Relaxed point defects in ErAu2Tm (Amm2)

Each is one defect in a periodic cell, named by the atoms that it adds and removes. Nearby atoms may have rearranged, and its site needn't be the most stable one. Unless it was free, the lattice is the bulk crystal's, which may come from another functional.

One Er vacancy (Au24Er11Tm12), relaxed in r2SCAN:
47
Lattice="0 0 10.7972 -9.1875 -5.4844 -5.3986 -18.3749 -21.9375 0" pbc="T T T"
Au -25.234 -25.602 -4.453
Au -16.094 -14.603 -4.429
Tm -25.285 -25.61 -1.511
Tm -20.688 -21.937 -1.454
Tm -16.077 -14.617 -1.478
Tm -11.428 -10.969 -1.495
Au -23.014 -23.754 -0.989
Au -13.736 -12.786 -0.989
Au -9.187 -9.09 -0.969
Au -18.375 -20.158 -0.929
Au -20.703 -20.118 0.945
Au -2.328 -1.82 0.945
Au -16.104 -16.453 0.963
Au -11.468 -12.819 0.969
Au -11.468 -9.119 0.969
Au -6.861 -5.484 0.981
Er -18.375 -18.341 1.485
Er -13.797 -14.614 1.481
Er -13.741 -10.969 1.488
Er -9.187 -10.969 1.506
Er -9.187 -7.296 1.527
Er -4.578 -3.645 1.481
Tm -20.653 -20.125 3.887
Tm -16.135 -16.453 3.903
Tm -11.485 -12.805 3.92
Tm -11.485 -9.132 3.92
Tm -6.874 -5.484 3.945
Tm -2.278 -1.812 3.887
Au -18.375 -18.332 4.429
Au -13.827 -14.636 4.409
Au -13.775 -10.969 4.433
Au -9.187 -10.969 4.44
Au -4.548 -3.667 4.409
Au -9.187 -7.264 4.47
Au 0 0 4.554
Au -6.859 -7.304 6.344
Au -20.701 -21.937 6.38
Au -16.094 -18.303 6.368
Au -11.459 -10.969 6.362
Er -22.984 -23.777 6.879
Er -18.375 -20.126 6.925
Er -13.821 -16.453 6.887
Er -13.766 -12.808 6.879
Er -9.187 -9.081 6.884
Tm -16.077 -18.289 9.319
Tm -6.91 -7.296 9.286
Au -13.788 -16.453 9.832

One Tm vacancy (Au24Er12Tm11), relaxed in r2SCAN:
47
Lattice="0 0 10.7972 -9.1875 -5.4844 -5.3986 -18.3749 -21.9375 0" pbc="T T T"
Au -16.092 -14.607 -4.439
Er -9.207 -5.513 -3.963
Er -18.334 -16.483 -3.907
Tm -25.279 -25.635 -1.534
Tm -20.719 -21.967 -1.492
Tm -16.092 -14.605 -1.49
Tm -11.464 -10.999 -1.492
Au -22.998 -23.812 -0.978
Au -18.427 -20.126 -0.956
Au -18.367 -16.482 -0.97
Au -13.755 -12.84 -0.954
Au -9.187 -9.152 -0.977
Au -6.905 -5.515 0.814
Au -20.729 -20.15 0.98
Au -16.092 -16.482 0.953
Au -11.453 -12.815 0.98
Au -11.454 -9.183 0.98
Au -2.355 -1.845 0.98
Er -13.789 -10.999 1.437
Er -18.394 -18.314 1.476
Er -13.789 -14.65 1.478
Er -9.182 -7.328 1.505
Er -4.628 -3.701 1.504
Tm -20.693 -20.131 3.909
Tm -16.092 -16.482 3.888
Tm -11.489 -12.834 3.91
Tm -11.49 -9.161 3.91
Tm -2.321 -1.867 3.909
Au -18.373 -18.329 4.421
Au -13.81 -14.636 4.423
Au -13.767 -10.999 4.399
Au -9.241 -7.354 4.443
Au -4.572 -3.678 4.441
Au -0.042 -0.031 4.398
Au -25.279 -25.649 6.318
Au -6.905 -7.317 6.321
Au -20.685 -21.967 6.354
Au -16.092 -18.357 6.358
Au -11.498 -10.999 6.354
Er -22.976 -23.8 6.875
Er -18.367 -20.154 6.902
Er -13.849 -16.482 6.891
Er -13.815 -12.811 6.904
Er -9.208 -9.165 6.875
Tm -16.091 -18.358 9.306
Tm -6.905 -7.331 9.264
Au -13.816 -16.481 9.828

One Au vacancy (Au23Er12Tm12), relaxed in r2SCAN:
47
Lattice="0 0 10.7972 -9.1875 -5.4844 -5.3986 -18.3749 -21.9375 0" pbc="T T T"
Au -25.265 -25.596 -4.419
Au -16.078 -14.623 -4.447
Er -9.165 -5.484 -3.867
Tm -25.265 -25.605 -1.465
Tm -20.651 -21.937 -1.513
Tm -16.078 -14.62 -1.507
Tm -11.505 -10.969 -1.513
Au -22.959 -23.758 -0.969
Au -18.358 -20.128 -0.982
Au -18.374 -16.453 -0.967
Au -13.799 -12.778 -0.982
Au -9.197 -9.148 -0.969
Au -9.138 -5.484 -0.89
Au -20.658 -20.118 0.971
Au -16.078 -16.453 0.953
Au -11.498 -12.788 0.971
Au -11.498 -9.15 0.971
Au -2.283 -1.819 0.971
Er -22.957 -21.937 1.488
Er -18.377 -18.284 1.493
Er -13.779 -14.622 1.493
Er -9.199 -10.969 1.488
Er -9.197 -7.339 1.465
Er -4.584 -3.63 1.465
Tm -20.691 -20.092 3.916
Tm -16.078 -16.453 3.898
Tm -11.465 -12.814 3.916
Tm -11.465 -9.124 3.916
Tm -2.316 -1.845 3.916
Tm -6.891 -5.484 3.973
Au -18.384 -18.274 4.429
Au -13.772 -14.632 4.429
Au -9.17 -7.294 4.417
Au -4.611 -3.675 4.417
Au -20.669 -21.937 6.35
Au -16.078 -18.283 6.35
Au -11.487 -10.969 6.35
Au -6.891 -7.311 6.378
Er -22.967 -23.768 6.891
Er -18.385 -20.083 6.864
Er -13.772 -12.823 6.864
Er -9.189 -9.138 6.891
Er -4.616 -5.484 6.93
Tm -16.078 -18.286 9.29
Tm -6.891 -7.302 9.332
Au -13.782 -16.453 9.83
Au -4.643 -5.484 9.907
